Relaxed point defects in La2Pd8B (Amm2)

Each is one defect in a periodic cell, named by the atoms that it adds and removes. Nearby atoms may have rearranged, and its site needn't be the most stable one. Unless it was free, the lattice is the bulk crystal's, which may come from another functional.

One interstitial H atom (B2HLa4Pd16), relaxed in r2SCAN with the lattice free:
23
Lattice="0.0123 0.0008 -5.3368 4.3388 -8.4611 7.9964 -17.3975 16.9193 -15.9728" pbc="T T T"
Pd -13.032 11.83 -16.228
Pd -15.102 12.693 -14.719
La -13.018 10.529 -13.484
B -10.969 8.475 -11.87
Pd -13.012 8.449 -10.914
Pd -10.851 6.733 -10.785
Pd -10.901 10.221 -10.79
H -8.288 6.885 -10.601
Pd -10.837 8.478 -8.625
La -8.695 6.411 -7.894
Pd -4.328 3.27 -7.834
Pd -6.62 4.253 -6.735
La -4.332 2.088 -5.235
Pd -8.708 5.096 -5.167
Pd -6.377 4.221 -4.065
B -1.903 0.035 -3.938
Pd -2.157 -1.687 -2.819
Pd -2.126 1.727 -2.816
Pd -4.397 0.119 -2.658
Pd -2.174 0.022 -0.655
La 0.037 -2.089 -0.185
Pd 0.005 -3.292 2.405
Pd 2.037 -4.258 3.922
